Relaxed surfaces of Sc2O (P-3m1)

Miller indices refer to the conventional cell with roughly a = 3.2 Å, c = 5.2 Å. A slab's termination, or an adsorbate's site, needn't be the most stable one. Unless it was free, the lattice is the bulk crystal's, which may come from another functional.

A (01-12) slab (12 O and 24 Sc atoms, net moment 1.1 μB), relaxed in r2SCAN:
36
Lattice="3.1793 0 0 0 15.2527 0 0 0 26.9406" pbc="T T F"
Sc 1.59 1.421 7.688
O 0 15.142 7.761
Sc 1.59 13.717 8.17
Sc 0 3.597 9.332
Sc 0 11.076 9.396
O 1.59 2.042 9.732
O 1.59 9.518 9.658
Sc 0 0.44 10.026
Sc 0 8.04 10.005
Sc 1.59 13.116 11.189
Sc 1.59 5.546 11.3
O 0 3.984 11.588
O 0 11.576 11.553
Sc 1.59 2.457 11.882
Sc 1.59 10.013 11.883
Sc 0 15.139 13.141
Sc 0 7.523 13.168
O 1.59 13.566 13.443
O 1.59 5.989 13.498
Sc 0 4.416 13.8
Sc 0 12.032 13.772
Sc 1.59 1.845 15.059
Sc 1.59 9.543 15.058
O 0 0.319 15.353
O 0 7.979 15.388
Sc 1.59 14.009 15.641
Sc 1.59 6.439 15.751
Sc 0 3.863 16.915
Sc 0 11.515 16.936
O 1.59 2.261 17.209
O 1.59 10.037 17.282
Sc 0 8.48 17.544
Sc 0 0.705 17.609
Sc 1.59 5.838 18.77
O 0 4.413 19.179
Sc 1.59 2.881 19.253

A (0001) slab (4 O and 8 Sc atoms, net moment 0.2 μB), relaxed in r2SCAN with the first 6 atoms held:
12
Lattice="3.1793 0 0 -1.5897 2.7534 0 0 0 34.7015" pbc="T T F"
O 0 0 12.726
Sc 0 1.836 14.029
Sc 1.59 0.918 16.699
O 0 0 18.002
Sc 0 1.836 19.305
Sc 1.59 0.918 21.975
O 0 0 7.84
Sc 0 1.836 8.547
Sc 1.59 0.918 11.501
O 0 0 23.269
Sc 0 1.836 24.577
Sc 1.59 0.918 27.243

A (10-11) slab (10 O and 20 Sc atoms), relaxed in r2SCAN with the first 12 atoms held:
30
Lattice="3.1793 0 0 0 11.9026 0 0 0 26.0803" pbc="T T F"
Sc 0 2.673 10.916
Sc 1.59 8.625 10.916
Sc 1.59 5.408 11.307
Sc 0 11.359 11.307
O 1.59 3.404 12.332
O 0 9.355 12.332
Sc 1.59 1.399 13.357
Sc 0 7.351 13.357
Sc 0 4.134 13.748
Sc 1.59 10.085 13.748
O 0 2.13 14.773
O 1.59 8.081 14.773
O 1.59 5.812 7.77
O 0 11.763 7.77
Sc 1.59 4.003 8.547
Sc 0 9.954 8.547
Sc 1.59 0.76 8.638
Sc 0 6.711 8.638
O 0 4.696 9.871
O 1.59 10.647 9.871
Sc 0 0.119 15.806
Sc 1.59 6.07 15.806
Sc 1.59 2.876 16.201
Sc 0 8.827 16.201
O 1.59 0.868 17.169
O 0 6.82 17.169
Sc 0 4.781 18.225
Sc 1.59 10.733 18.225
Sc 0 1.498 18.563
Sc 1.59 7.449 18.563
